Relaxed surfaces of RbN13Ti6Na2Al4 (P3m1)

Miller indices refer to the conventional cell with roughly a = 3.1 Å, c = 34.9 Å. A slab's termination, or an adsorbate's site, needn't be the most stable one. Unless it was free, the lattice is the bulk crystal's, which may come from another functional.

A (0001) slab (8 Al, 26 N, 4 Na, 2 Rb and 12 Ti atoms), relaxed in r2SCAN+rVV10 with the first 42 atoms held:
52
Lattice="3.0587 0 0 0 5.2979 0 0 0 50.8736" pbc="T T F"
N 0 0 12.515
N 1.529 2.649 12.515
Ti 0 1.766 13.814
Ti 1.529 4.415 13.814
N 1.529 0.883 14.752
N 0 3.532 14.752
Na 0 0 16.449
Na 1.529 2.649 16.449
N 0 1.766 18.233
N 1.529 4.415 18.233
Ti 1.529 0.883 19.14
Ti 0 3.532 19.14
N 0 0 20.473
N 1.529 2.649 20.473
Ti 0 1.766 21.774
Ti 1.529 4.415 21.774
N 1.529 0.883 22.711
N 0 3.532 22.711
Na 0 0 24.407
Na 1.529 2.649 24.407
N 0 1.766 26.19
N 1.529 4.415 26.19
Ti 1.529 0.883 27.099
Ti 0 3.532 27.099
N 0 0 28.436
N 1.529 2.649 28.436
Ti 0 1.766 29.728
Ti 1.529 4.415 29.728
N 1.529 0.883 30.654
N 0 3.532 30.654
Al 1.529 0.883 32.583
Al 0 3.532 32.583
N 0 1.766 33.132
N 1.529 4.415 33.132
Al 0 1.766 35.069
Al 1.529 4.415 35.069
N 1.529 0.883 35.616
N 0 3.532 35.616
Al 1.529 0.883 37.554
Al 0 3.532 37.554
N 0 1.766 38.096
N 1.529 4.415 38.096
Rb 0 0.034 8.197
N 0 1.754 10.294
N 1.529 4.427 10.27
Ti 0 3.517 11.144
Ti 1.529 0.898 11.21
Al 0 1.751 40.012
Al 1.529 4.428 40.066
N 1.529 0.897 40.586
N 0 3.516 40.623
Rb 1.529 2.618 42.723

A (01-13) slab (16 Al, 52 N, 8 Na, 4 Rb and 24 Ti atoms), relaxed in r2SCAN+rVV10 with the first 46 atoms held:
104
Lattice="3.0587 0 0 -1.5294 35.8651 0 0 0 27.7444" pbc="T T F"
Na 1.529 17.782 11.707
Al 1.529 33.801 11.689
N 0 5.599 11.759
Ti 0 12.45 12.013
N 1.529 24.265 12.045
N 1.529 31.914 12.118
N 0 19.717 12.173
Ti 1.529 7.061 12.332
N 0 34.586 12.416
N 1.529 13.946 12.579
Rb 0 1.147 12.771
Ti 1.529 20.799 12.833
Al 1.529 28.962 12.789
N 0 8.172 12.985
N 1.529 3.611 13.116
Al 0 31.581 13.099
Ti 0 15.41 13.152
N 1.529 27.073 13.218
N 0 22.298 13.398
Na 1.529 10.022 13.471
N 0 29.691 13.529
Ti 0 4.687 13.777
N 1.529 16.52 13.805
N 0 11.957 13.936
Ti 1.529 23.754 13.972
Al 0 26.734 14.201
N 1.529 6.186 14.342
Na 0 18.369 14.29
Al 0 34.388 14.272
Ti 1.529 13.037 14.596
N 0 24.852 14.628
N 0 32.501 14.701
N 1.529 20.304 14.756
Ti 0 7.648 14.915
N 1.529 35.173 15
N 0 14.533 15.162
Rb 1.529 1.734 15.354
Ti 0 21.386 15.416
Al 0 29.549 15.372
N 1.529 8.759 15.569
N 0 4.198 15.699
Ti 1.529 15.997 15.735
Al 1.529 32.167 15.682
N 0 27.66 15.801
N 1.529 22.885 15.981
Na 0 10.609 16.054
N 1.529 2.846 7.874
Na 1.529 9.131 8.392
Ti 0 3.592 8.593
N 0 10.886 8.866
Na 0 17.588 9.1
N 1.529 5.14 9.314
Rb 1.529 0.469 9.385
Al 0 33.018 9.369
Ti 1.529 11.844 9.508
N 0 31.247 9.504
N 1.529 19.265 9.663
N 1.529 33.92 9.737
Ti 0 6.272 9.992
N 0 13.434 10.087
Ti 0 20.237 10.314
N 1.529 7.615 10.417
Al 0 28.243 10.406
Al 1.529 30.94 10.421
N 0 2.969 10.516
N 0 26.485 10.619
Ti 1.529 14.655 10.78
Na 0 9.429 10.934
N 1.529 21.79 10.926
N 1.529 29.087 10.903
Ti 1.529 3.968 11.172
N 0 15.93 11.183
N 1.529 11.361 11.388
Al 1.529 26.106 11.521
Ti 0 23.043 11.572
Ti 1.529 5.423 16.147
N 1.529 30.264 16.167
N 0 17.076 16.342
N 1.529 12.524 16.4
Ti 0 24.382 16.54
N 0 6.64 16.785
Al 1.529 27.351 16.756
Al 1.529 35.047 16.892
Ti 0 13.746 16.958
Na 1.529 18.995 17.227
N 1.529 25.502 17.218
N 0 20.955 17.325
N 1.529 33.139 17.33
Ti 1.529 8.232 17.466
N 1.529 14.93 17.576
N 0 35.765 17.673
Ti 1.529 22.127 17.778
N 0 9.037 18.108
Al 1.529 30.166 18.109
Al 0 32.571 18.12
Ti 0 16.519 18.278
N 0 23.447 18.46
N 1.529 28.228 18.476
N 0 30.904 18.751
N 1.529 17.333 18.91
Ti 1.529 24.887 19.062
Al 0 27.571 19.208
Rb 0 1.192 19.377
N 0 25.868 19.778

A (01-13) slab (16 Al, 52 N, 8 Na, 4 Rb and 24 Ti atoms), relaxed in r2SCAN+rVV10 with the first 46 atoms held:
104
Lattice="3.0587 0 0 -1.5294 35.8651 0 0 0 27.8646" pbc="T T F"
N 0 13.359 11.759
Rb 1.529 0.56 11.951
Ti 0 20.212 12.013
Al 0 28.375 11.969
N 1.529 7.585 12.165
N 0 3.024 12.296
Ti 1.529 14.823 12.332
Al 1.529 30.994 12.279
N 0 26.486 12.398
N 1.529 21.711 12.577
Na 0 9.435 12.651
N 1.529 29.104 12.709
Ti 1.529 4.1 12.957
N 0 15.933 12.985
N 1.529 11.37 13.116
Ti 0 23.167 13.152
Al 1.529 26.147 13.381
N 0 5.599 13.522
Na 1.529 17.782 13.47
Al 1.529 33.801 13.452
Ti 0 12.45 13.776
N 1.529 24.265 13.808
N 0 19.717 13.936
N 1.529 31.914 13.881
Ti 1.529 7.061 14.095
N 0 34.586 14.179
N 1.529 13.946 14.342
Rb 0 1.147 14.534
Ti 1.529 20.799 14.596
Al 1.529 28.962 14.552
N 0 8.172 14.748
N 1.529 3.611 14.879
Ti 0 15.41 14.915
Al 0 31.581 14.862
N 1.529 27.073 14.981
Na 1.529 10.022 15.234
N 0 22.298 15.161
N 0 29.691 15.292
Ti 0 4.687 15.54
N 1.529 16.52 15.568
N 0 11.957 15.699
Ti 1.529 23.754 15.735
Al 0 26.734 15.964
Al 0 34.388 16.035
N 1.529 6.186 16.105
Na 0 18.369 16.053
N 1.529 10.334 8.088
Na 1.529 16.943 8.343
Al 1.529 32.57 8.551
Rb 0 0.183 8.659
Ti 0 11.207 8.655
N 1.529 30.792 8.675
N 0 18.646 8.883
N 0 33.491 8.91
N 1.529 12.83 9.331
Ti 1.529 19.614 9.527
Al 1.529 27.65 9.597
Al 0 30.405 9.57
N 1.529 2.543 9.76
N 1.529 25.893 9.816
Na 1.529 8.835 9.901
Ti 0 14.008 9.98
N 0 21.182 10.121
N 0 28.528 10.054
Ti 0 3.458 10.399
N 1.529 15.338 10.403
N 0 10.683 10.607
Al 0 25.503 10.715
Ti 1.529 22.439 10.758
Na 0 17.198 10.916
Al 0 33.251 10.863
N 1.529 5.115 11.028
Ti 1.529 11.74 11.181
N 0 23.657 11.246
N 0 31.325 11.274
N 1.529 19.102 11.405
N 1.529 33.991 11.581
Ti 0 6.278 11.723
Ti 1.529 13.237 16.145
N 0 24.892 16.415
N 1.529 20.343 16.481
N 0 32.527 16.531
Ti 0 7.751 16.708
N 1.529 35.222 16.705
N 0 14.39 16.793
Ti 0 21.5 16.96
N 1.529 8.842 17.286
Al 0 29.542 17.256
Al 1.529 31.937 17.31
N 0 4.217 17.419
Ti 1.529 16.024 17.488
N 1.529 22.826 17.644
N 0 27.622 17.663
Rb 1.529 1.576 17.81
Ti 1.529 5.455 17.876
N 1.529 30.268 17.905
Na 0 10.618 18.005
N 0 16.852 18.083
Ti 0 24.269 18.25
Al 1.529 26.959 18.4
N 0 6.7 18.515
N 1.529 25.257 18.964
Ti 1.529 8.275 19.221
N 0 9.136 19.814

A (01-12) slab (16 Al, 52 N, 8 Na, 4 Rb and 24 Ti atoms), relaxed in r2SCAN+rVV10 with the first 44 atoms held:
104
Lattice="3.0587 0 0 0 35.3726 0 0 0 28.008" pbc="T T F"
Al 0 25.387 11.912
N 1.529 7.36 11.963
N 0 13.148 11.98
N 1.529 18.933 11.996
N 0 23.479 12.201
Ti 1.529 3.827 12.499
Al 0 33.015 12.542
Na 0 9.169 12.582
Ti 1.529 14.566 12.658
Ti 0 19.964 12.733
N 0 31.102 12.832
N 0 5.28 13.171
N 1.529 11.066 13.188
Al 0 28.108 13.286
N 1.529 33.745 13.325
N 0 15.626 13.39
N 1.529 21.419 13.406
N 0 26.193 13.576
Ti 1.529 6.697 13.85
Al 1.529 30.698 13.786
Rb 0 0.767 13.855
Ti 0 12.095 13.925
Na 1.529 17.434 14.01
Ti 0 22.828 14.085
N 1.529 28.782 14.077
N 1.529 3.199 14.38
Al 1.529 25.783 14.531
N 0 7.757 14.582
N 1.529 13.545 14.599
N 0 19.33 14.615
N 1.529 23.876 14.82
Ti 0 4.223 15.118
Na 1.529 9.566 15.201
Al 1.529 33.412 15.161
Ti 0 14.963 15.277
Ti 1.529 20.361 15.352
N 1.529 31.499 15.451
N 1.529 5.677 15.791
N 0 11.463 15.807
Al 1.529 28.505 15.905
N 0 34.142 15.944
N 1.529 16.022 16.01
N 0 21.815 16.025
N 1.529 26.59 16.195
N 1.529 10.409 8.098
Ti 0 11.235 8.725
Na 1.529 17.004 8.805
N 1.529 2.816 9.132
N 1.529 12.804 9.52
N 0 18.664 9.466
Na 1.529 8.763 9.785
Ti 0 3.533 9.882
Ti 1.529 19.585 10.177
N 1.529 30.648 10.178
Al 1.529 32.426 10.167
Ti 0 13.929 10.252
Rb 1.529 0.373 10.512
N 0 10.567 10.634
N 0 33.291 10.608
N 1.529 5.046 10.662
N 1.529 15.226 10.774
N 0 21.096 10.907
Al 1.529 27.565 10.867
N 1.529 25.804 11.018
Al 0 30.266 11.067
Ti 1.529 11.575 11.283
Ti 0 6.106 11.437
Na 0 17.049 11.4
N 0 28.382 11.413
Ti 1.529 22.301 11.636
N 0 2.847 11.753
Ti 1.529 12.699 16.34
Al 0 31.044 16.379
Ti 0 7.207 16.493
Ti 1.529 23.272 16.696
N 0 29.138 16.749
Rb 1.529 1.228 16.942
N 0 3.662 16.973
Na 0 17.856 16.988
N 0 13.796 17.076
Al 0 26.223 17.128
N 1.529 8.256 17.159
N 1.529 19.799 17.226
Ti 1.529 4.853 17.508
N 0 24.341 17.45
Ti 0 20.933 17.764
Al 0 33.785 17.818
Ti 1.529 15.338 17.887
Na 0 9.972 17.997
N 0 31.872 18.063
N 0 6.047 18.245
N 1.529 22.203 18.539
N 0 16.098 18.583
Al 0 28.94 18.693
N 1.529 34.314 18.755
N 0 26.973 18.908
Al 1.529 31.341 18.856
Ti 1.529 7.559 19.043
Ti 0 23.596 19.245
N 1.529 29.628 19.387
Al 1.529 26.265 19.59
N 0 8.372 19.71
N 1.529 24.522 20.03
Rb 0 34.906 20.805

A (01-11) slab (16 Al, 52 N, 8 Na, 4 Rb and 24 Ti atoms), relaxed in r2SCAN+rVV10 with the first 46 atoms held:
104
Lattice="3.0587 0 0 -1.5294 35.0738 0 0 0 28.2098" pbc="T T F"
Ti 1.529 11.464 12.004
N 0 20.801 12.183
Al 1.529 32.43 12.187
N 1.529 7.089 12.336
N 1.529 30.5 12.334
Na 0 16.783 12.487
Ti 1.529 3.526 12.606
Al 1.529 27.481 12.562
N 1.529 25.549 12.709
N 0 12.86 12.784
Ti 1.529 22.156 12.966
N 0 33.099 13.022
Na 0 8.847 13.088
N 1.529 18.628 13.233
Al 0 30.026 13.255
N 0 4.925 13.385
N 0 28.093 13.401
Ti 1.529 14.224 13.566
Al 0 25.069 13.63
Rb 0 0.373 13.73
N 1.529 10.693 13.834
N 0 23.146 13.776
Ti 0 19.601 14.045
Ti 1.529 6.287 14.167
N 1.529 2.759 14.435
N 0 15.225 14.376
Ti 0 11.664 14.646
N 1.529 21.001 14.824
Al 0 32.63 14.829
N 0 7.289 14.977
N 0 30.7 14.975
Na 1.529 16.983 15.128
Ti 0 3.726 15.247
Al 0 27.681 15.204
N 0 25.749 15.35
N 1.529 13.06 15.426
Ti 0 22.356 15.607
Na 1.529 9.047 15.729
N 1.529 33.299 15.664
N 0 18.828 15.874
Al 1.529 30.226 15.896
N 1.529 5.125 16.026
N 1.529 28.293 16.043
Ti 0 14.424 16.208
Al 1.529 25.269 16.272
Rb 1.529 0.573 16.371
N 1.527 18.368 8.111
N 1.529 10.465 8.733
Ti -0.004 19.156 8.783
N 1.528 2.769 9.177
Ti 0 11.249 9.407
Na 1.528 16.636 9.655
N 1.529 20.639 9.725
N 0 30.246 9.662
Al 0 32.018 9.779
Ti -0.001 3.425 9.978
N 0 25.314 10.071
Al 0 27.083 10.111
Rb 1.531 0.227 10.338
Na 1.53 8.731 10.314
N 1.529 12.775 10.297
N 1.53 32.851 10.281
Ti 0 21.736 10.499
Al 1.529 29.781 10.511
N -0.002 18.325 10.644
N 1.529 27.874 10.704
N 1.529 4.874 10.873
Al 1.529 24.803 10.906
Ti 0 13.814 11.118
N 1.529 22.909 11.194
N 0 10.481 11.264
Ti 1.528 19.299 11.352
Ti 0 5.879 11.715
N -0.001 2.599 11.794
N 1.529 15.033 11.767
N 0 10.87 16.438
Ti 1.529 19.992 16.483
N 1.529 23.382 16.459
Ti 0 6.584 16.837
N 0 3.001 17.034
N 1.53 15.423 16.962
Ti 1.529 12.073 17.084
N 0 21.14 17.375
Al 1.529 32.897 17.516
N 1.529 7.577 17.586
Ti 1.529 4.148 17.673
N 1.529 30.946 17.67
N 0 13.123 17.908
Na 0 17.097 17.923
Al 1.529 27.887 17.965
N 1.529 25.912 18.086
Ti 1.529 22.511 18.179
Al 0 30.264 18.359
N 0 33.491 18.395
N 0 5.277 18.5
Na -0.001 9.215 18.554
Al 0 25.151 18.714
N 0 28.517 18.711
Ti 1.531 14.628 18.812
N 0 23.378 19.027
Ti 1.528 6.73 19.41
N 0.001 15.407 19.504
N -0.001 7.488 20.138
Rb 1.529 34.477 20.289

A (10-10) slab (16 Al, 52 N, 8 Na, 4 Rb and 24 Ti atoms), relaxed in r2SCAN+rVV10 with the first 52 atoms held:
104
Lattice="3.0587 0 0 0 34.9736 0 0 0 27.3788" pbc="T T F"
Ti 1.529 3.201 11.482
N 1.529 6.775 11.482
Ti 1.529 11.163 11.482
N 1.529 14.734 11.482
Ti 1.529 19.122 11.482
N 1.529 22.677 11.482
Al 1.529 24.606 11.482
N 1.529 27.639 11.482
Al 1.529 29.577 11.482
N 1.529 32.659 11.482
N 0 4.538 12.365
Na 0 8.471 12.365
N 0 12.495 12.365
Na 0 16.429 12.365
N 0 20.459 12.365
Rb 0 34.946 12.365
N 1.529 2.299 13.248
Ti 1.529 5.837 13.248
N 1.529 10.256 13.248
Ti 1.529 13.796 13.248
N 1.529 18.213 13.248
Ti 1.529 21.751 13.248
N 1.529 25.154 13.248
Al 1.529 27.092 13.248
N 1.529 30.119 13.248
Al 1.529 32.055 13.248
Ti 0 3.201 14.131
N 0 6.775 14.131
Ti 0 11.163 14.131
N 0 14.734 14.131
Ti 0 19.122 14.131
N 0 22.677 14.131
Al 0 24.606 14.131
N 0 27.639 14.131
Al 0 29.577 14.131
N 0 32.659 14.131
N 1.529 4.538 15.014
Na 1.529 8.471 15.014
N 1.529 12.495 15.014
Na 1.529 16.429 15.014
N 1.529 20.459 15.014
Rb 1.529 34.946 15.014
N 0 2.299 15.897
Ti 0 5.837 15.897
N 0 10.256 15.897
Ti 0 13.796 15.897
N 0 18.213 15.897
Ti 0 21.751 15.897
N 0 25.154 15.897
Al 0 27.092 15.897
N 0 30.119 15.897
Al 0 32.055 15.897
N 1.529 2.585 8.05
N 1.529 10.404 8.14
N 1.529 18.371 8.148
Ti 0 3.271 8.86
Ti 0 11.136 8.876
Ti 0 19.103 8.885
Rb 1.529 0.185 8.995
Na 1.529 8.588 9.59
Na 1.529 16.558 9.593
N 1.529 4.649 9.87
N 1.529 12.578 9.879
N 1.529 20.532 9.895
N 0 2.29 10.619
N 0 30.108 10.64
N 0 10.226 10.673
N 0 18.179 10.68
Ti 0 21.568 10.733
N 0 25.167 10.663
Ti 0 5.62 10.774
Ti 0 13.571 10.767
Al 0 26.914 10.805
Al 0 31.846 10.902
Ti 1.529 3.419 16.602
Ti 1.529 11.402 16.61
Ti 1.529 19.329 16.588
N 1.529 6.787 16.717
N 1.529 14.743 16.716
Al 1.529 24.608 16.749
N 1.529 22.713 16.816
N 1.529 27.603 16.822
Al 1.529 29.534 16.776
N 1.529 32.643 16.808
N 0 4.439 17.502
N 0 12.395 17.502
N 0 20.406 17.56
Na 0 8.399 17.795
Na 0 16.351 17.797
Rb 0 34.963 18.371
Ti 1.529 5.867 18.5
Ti 1.529 13.828 18.51
Ti 1.529 21.702 18.467
N 1.529 25.077 18.618
N 1.529 30.083 18.608
Al 1.529 32.02 18.612
Al 1.529 27.03 18.699
Al 0 24.277 19.193
N 0 6.587 19.254
N 0 14.559 19.251
Al 0 29.351 19.256
N 0 22.491 19.381
N 0 32.627 19.365
N 0 27.592 19.486
